Relaxed structures: Immm LiC(101) on P63/mmc MoSe2(0001)

5 cells of LiC(101) on 8 of MoSe2(0001), with [10-1] along [11-20]; the film is strained by +3.1% and −4.7% in the plane and +0.5% along its normal. The learned potential PET-MAD placed the film on the substrate, for up to three pairs of terminations. DFT then relaxed up to 6 Å on each side of the interface, with the rest of the substrate held and the rest of the film rigid, and the same atoms of each slab alone.

The interface (70 C, 70 Li, 32 Mo and 64 Se atoms), relaxed in r2SCAN+rVV10:
236
Lattice="-6.6199 0 0 3.31 -11.466 0 0 0 60.48" pbc="T T F"
Se -1.65 -10.511 7.761
Se 1.66 -10.511 7.761
Se -3.305 -7.644 7.761
Se 0.005 -7.644 7.761
Se -4.96 -4.778 7.761
Se -1.65 -4.778 7.761
Se -3.305 -1.911 7.761
Se 0.005 -1.911 7.761
Mo -3.307 -9.556 9.415
Mo 0.003 -9.556 9.415
Mo -1.652 -6.689 9.415
Mo 1.658 -6.689 9.415
Mo -3.307 -3.823 9.415
Mo 0.003 -3.823 9.415
Mo -4.962 -0.956 9.415
Mo -1.652 -0.956 9.415
Se -1.653 -10.512 11.064
Se 1.657 -10.512 11.064
Se -3.307 -7.646 11.064
Se 0.002 -7.646 11.064
Se -4.962 -4.779 11.064
Se -1.653 -4.779 11.064
Se -3.307 -1.913 11.064
Se 0.002 -1.913 11.064
Se -3.31 -9.555 14.349
Se 0 -9.555 14.349
Se -1.655 -6.688 14.349
Se 1.655 -6.688 14.349
Se -3.31 -3.822 14.349
Se 0 -3.822 14.349
Se -4.965 -0.956 14.349
Se -1.655 -0.956 14.349
Mo -1.655 -10.51 16.008
Mo 1.655 -10.51 16.008
Mo -3.31 -7.644 16.008
Mo 0 -7.644 16.008
Mo -4.965 -4.777 16.008
Mo -1.655 -4.777 16.008
Mo -3.31 -1.911 16.008
Mo 0 -1.911 16.008
Se -3.31 -9.555 17.668
Se 0 -9.555 17.668
Se -1.655 -6.688 17.668
Se 1.655 -6.688 17.668
Se -3.31 -3.822 17.668
Se 0 -3.822 17.668
Se -4.965 -0.956 17.668
Se -1.655 -0.956 17.668
Se -1.655 -10.51 20.912
Se 1.655 -10.51 20.912
Se -3.31 -7.644 20.912
Se 0 -7.644 20.912
Se -4.965 -4.777 20.912
Se -1.655 -4.777 20.912
Se -3.31 -1.911 20.912
Se 0 -1.911 20.912
Mo -3.31 -9.555 22.571
Mo 0 -9.555 22.571
Mo -1.655 -6.688 22.571
Mo 1.655 -6.688 22.571
Mo -3.31 -3.822 22.571
Mo 0 -3.822 22.571
Mo -4.965 -0.956 22.571
Mo -1.655 -0.956 22.571
Se -1.655 -10.51 24.231
Se 1.655 -10.51 24.231
Se -3.31 -7.644 24.231
Se 0 -7.644 24.231
Se -4.965 -4.777 24.231
Se -1.655 -4.777 24.231
Se -3.31 -1.911 24.231
Se 0 -1.911 24.231
Se -3.322 -9.543 27.458
Se -0.013 -9.539 27.467
Se -1.662 -6.672 27.465
Se 1.646 -6.672 27.467
Se -3.324 -3.805 27.472
Se -0.014 -3.812 27.474
Se -4.975 -0.944 27.466
Se -1.66 -0.944 27.467
Mo -1.67 -10.498 29.119
Mo 1.644 -10.496 29.118
Mo -3.315 -7.632 29.115
Mo -0.01 -7.628 29.125
Mo -4.976 -4.764 29.128
Mo -1.672 -4.767 29.129
Mo -3.319 -1.89 29.124
Mo -0.005 -1.899 29.127
Se -3.326 -9.543 30.767
Se -0.016 -9.54 30.78
Se -1.664 -6.681 30.786
Se 1.654 -6.68 30.775
Se -3.328 -3.797 30.78
Se -0.017 -3.815 30.783
Se -4.975 -0.936 30.786
Se -1.655 -0.939 30.777
Li -4.087 -7.171 33.6
Li -0.577 -4.71 33.641
Li -0.75 -0.264 33.633
Li -0.693 -9.462 33.728
Li -3.892 -2.748 33.668
C -3.026 -5.435 34.028
C 0.329 -1.99 34.073
C -2.842 -10.067 34.247
C -2.857 -8.819 34.236
C 0.452 -7.756 34.249
C 0.372 -6.513 34.168
C -2.915 -0.945 34.174
C 0.466 -11.168 34.253
C 0.713 -3.143 34.349
C -2.576 -4.32 34.358
Li -1.774 -7.061 34.907
Li -5.067 -0.355 34.919
Li 1.568 -9.454 34.975
Li -5.002 -4.92 35.004
Li -1.665 -2.544 35.007
Li -2.697 -9.449 36.513
Li 0.571 -7.175 36.505
Li -2.649 -4.783 36.547
Li 0.665 -2.648 36.547
Li -2.726 -0.268 36.507
C -1.584 -11.136 37.229
C 1.72 -10.074 37.237
C 1.72 -8.828 37.231
C -1.584 -7.766 37.238
C -1.642 -6.522 37.197
C -4.973 -5.492 37.199
C -1.643 -1.945 37.199
C -4.935 -0.915 37.211
C -4.746 -4.271 37.293
C -1.442 -3.169 37.303
Li -3.801 -7.142 37.948
Li -0.486 -9.451 37.956
Li -0.457 -4.898 37.976
Li -3.757 -2.544 37.974
Li -0.485 -0.289 37.95
Li 1.869 -9.442 39.504
Li -1.441 -7.149 39.504
Li -4.751 -4.856 39.504
Li -1.441 -2.562 39.504
Li -4.751 -0.269 39.504
C 3.043 -11.103 40.228
C -0.394 -10.051 40.222
C -0.267 -8.81 40.228
C -3.704 -7.758 40.222
C -3.577 -6.517 40.228
C -0.394 -5.465 40.222
C -0.267 -4.224 40.228
C -3.704 -3.171 40.222
C -3.577 -1.93 40.228
C -0.394 -0.878 40.222
Li -2.53 -9.417 40.944
Li 0.78 -7.124 40.944
Li -2.53 -4.83 40.944
Li -5.84 -2.537 40.944
Li -2.53 -0.244 40.944
Li -0.191 -9.442 42.492
Li -3.501 -7.149 42.492
Li -0.191 -4.856 42.492
Li -3.501 -2.562 42.492
Li -0.191 -0.269 42.492
C 0.983 -11.103 43.215
C -2.454 -10.051 43.21
C -2.327 -8.81 43.215
C 0.856 -7.758 43.21
C 0.983 -6.517 43.215
C -2.454 -5.465 43.21
C -2.327 -4.224 43.215
C 0.856 -3.171 43.21
C -5.637 -1.93 43.215
C -2.454 -0.878 43.21
Li 2.03 -9.417 43.932
Li -1.28 -7.124 43.932
Li -4.59 -4.83 43.932
Li -1.28 -2.537 43.932
Li -4.59 -0.244 43.932
Li -2.251 -9.442 45.479
Li 1.059 -7.149 45.479
Li -2.251 -4.856 45.479
Li -5.561 -2.562 45.479
Li -2.251 -0.269 45.479
C -1.077 -11.103 46.203
C 2.106 -10.051 46.198
C 2.233 -8.81 46.203
C -1.204 -7.758 46.198
C -1.077 -6.517 46.203
C -4.514 -5.465 46.198
C -4.387 -4.224 46.203
C -1.204 -3.171 46.198
C -1.077 -1.93 46.203
C -4.514 -0.878 46.198
Li -0.03 -9.417 46.919
Li -3.34 -7.124 46.919
Li -0.03 -4.83 46.919
Li -3.34 -2.537 46.919
Li -0.03 -0.244 46.919
Li 2.309 -9.404 48.456
Li -1.001 -7.111 48.456
Li -4.311 -4.818 48.456
Li -1.001 -2.525 48.456
Li -4.311 -0.232 48.456
C -3.188 -11.072 49.171
C 0.104 -10.023 49.176
C 0.122 -8.779 49.171
C -3.206 -7.729 49.176
C -3.188 -6.486 49.171
C 0.104 -5.436 49.176
C 0.122 -4.193 49.171
C -3.206 -3.143 49.176
C -3.188 -1.899 49.171
C 0.104 -0.85 49.176
Li -2.081 -9.402 49.902
Li 1.229 -7.109 49.902
Li -2.081 -4.816 49.902
Li -5.391 -2.522 49.902
Li -2.081 -0.229 49.902
Li 0.256 -9.391 51.448
Li -3.054 -7.098 51.448
Li 0.256 -4.804 51.448
Li -3.054 -2.511 51.448
Li -6.364 -0.218 51.448
C 1.39 -11.058 52.177
C -1.933 -10.008 52.16
C -1.92 -8.764 52.177
C 1.377 -7.715 52.16
C 1.39 -6.471 52.177
C -1.933 -5.422 52.16
C -1.92 -4.178 52.177
C -5.243 -3.129 52.16
C -5.229 -1.885 52.177
C -1.933 -0.836 52.16
Li 2.564 -9.383 52.707
Li -0.746 -7.09 52.707
Li -4.056 -4.797 52.707
Li -0.746 -2.504 52.707
Li -4.056 -0.21 52.707

The strained slab of Immm LiC(101) alone (70 C and 70 Li atoms), relaxed in r2SCAN+rVV10:
140
Lattice="-6.6199 0 0 3.31 -11.466 0 0 0 33.6" pbc="T T F"
Li -0.714 -9.428 7.296
Li -0.714 -4.889 7.282
Li -3.999 -2.513 7.3
Li -0.681 -0.324 7.327
Li -3.992 -7.141 7.365
C 0.399 -11.131 7.794
C -2.899 -10.068 7.81
C -2.93 -4.242 7.78
C 0.369 -3.17 7.76
C -2.827 -8.826 7.871
C 0.468 -7.77 7.856
C 0.495 -6.525 7.875
C -2.798 -5.476 7.887
C 0.56 -1.948 7.908
C -2.76 -0.896 7.902
Li 1.56 -9.472 8.563
Li -1.71 -7.156 8.602
Li -5.062 -4.809 8.56
Li -1.731 -2.615 8.578
Li -5.027 -0.238 8.59
Li -2.718 -9.429 10.124
Li 0.628 -7.14 10.141
Li -2.714 -4.885 10.124
Li 0.621 -2.514 10.127
Li -2.683 -0.317 10.134
C -1.643 -11.113 10.818
C 1.678 -10.071 10.828
C -4.96 -4.228 10.808
C -1.66 -3.188 10.813
C 1.739 -8.827 10.852
C -1.584 -7.773 10.855
C -1.554 -6.528 10.862
C -4.855 -5.468 10.869
C -1.497 -1.956 10.88
C -4.812 -0.882 10.888
Li -0.486 -9.457 11.564
Li -3.775 -7.152 11.573
Li -0.484 -4.832 11.565
Li -3.784 -2.589 11.573
Li -0.467 -0.251 11.574
Li 1.872 -9.429 13.112
Li -1.438 -7.136 13.112
Li -4.748 -4.843 13.112
Li -1.438 -2.55 13.112
Li -4.748 -0.257 13.112
C 3.046 -11.091 13.836
C -0.391 -10.039 13.831
C -0.264 -8.797 13.836
C -3.701 -7.745 13.831
C -3.574 -6.504 13.836
C -0.391 -5.452 13.831
C -0.264 -4.211 13.836
C -3.701 -3.159 13.831
C -3.574 -1.918 13.836
C -0.391 -0.866 13.831
Li -2.527 -9.404 14.552
Li 0.783 -7.111 14.552
Li -2.527 -4.818 14.552
Li -5.836 -2.525 14.552
Li -2.527 -0.232 14.552
Li -0.188 -9.429 16.1
Li -3.498 -7.136 16.1
Li -0.188 -4.843 16.1
Li -3.498 -2.55 16.1
Li -0.188 -0.257 16.1
C 0.986 -11.091 16.824
C -2.451 -10.039 16.818
C -2.324 -8.797 16.824
C 0.859 -7.745 16.818
C 0.986 -6.504 16.824
C -2.451 -5.452 16.818
C -2.324 -4.211 16.824
C 0.859 -3.159 16.818
C -5.634 -1.918 16.824
C -2.451 -0.866 16.818
Li 2.033 -9.404 17.54
Li -1.277 -7.111 17.54
Li -4.587 -4.818 17.54
Li -1.277 -2.525 17.54
Li -4.587 -0.232 17.54
Li -2.248 -9.429 19.087
Li 1.062 -7.136 19.087
Li -2.248 -4.843 19.087
Li -5.558 -2.55 19.087
Li -2.248 -0.257 19.087
C -1.074 -11.091 19.811
C 2.109 -10.039 19.806
C 2.236 -8.797 19.811
C -1.201 -7.745 19.806
C -1.074 -6.504 19.811
C -4.511 -5.452 19.806
C -4.384 -4.211 19.811
C -1.201 -3.159 19.806
C -1.074 -1.918 19.811
C -4.511 -0.866 19.806
Li -0.026 -9.404 20.527
Li -3.337 -7.111 20.527
Li -0.026 -4.818 20.527
Li -3.337 -2.525 20.527
Li -0.027 -0.232 20.527
Li 2.312 -9.392 22.064
Li -0.998 -7.099 22.064
Li -4.308 -4.806 22.064
Li -0.998 -2.512 22.064
Li -4.308 -0.219 22.064
C -3.185 -11.06 22.779
C 0.107 -10.01 22.784
C 0.125 -8.767 22.779
C -3.203 -7.717 22.784
C -3.185 -6.473 22.779
C 0.107 -5.424 22.784
C 0.125 -4.18 22.779
C -3.203 -3.13 22.784
C -3.185 -1.887 22.779
C 0.107 -0.837 22.784
Li -2.078 -9.389 23.51
Li 1.232 -7.096 23.51
Li -2.078 -4.803 23.51
Li -5.388 -2.51 23.51
Li -2.078 -0.216 23.51
Li 0.26 -9.379 25.056
Li -3.05 -7.085 25.056
Li 0.26 -4.792 25.056
Li -3.05 -2.499 25.056
Li -6.36 -0.206 25.056
C 1.394 -11.045 25.786
C -1.93 -9.996 25.768
C -1.916 -8.752 25.786
C 1.38 -7.703 25.768
C 1.394 -6.459 25.786
C -1.93 -5.41 25.768
C -1.916 -4.165 25.786
C -5.24 -3.116 25.768
C -5.226 -1.872 25.786
C -1.93 -0.823 25.768
Li 2.567 -9.371 26.315
Li -0.743 -7.078 26.315
Li -4.053 -4.784 26.315
Li -0.743 -2.491 26.315
Li -4.053 -0.198 26.315
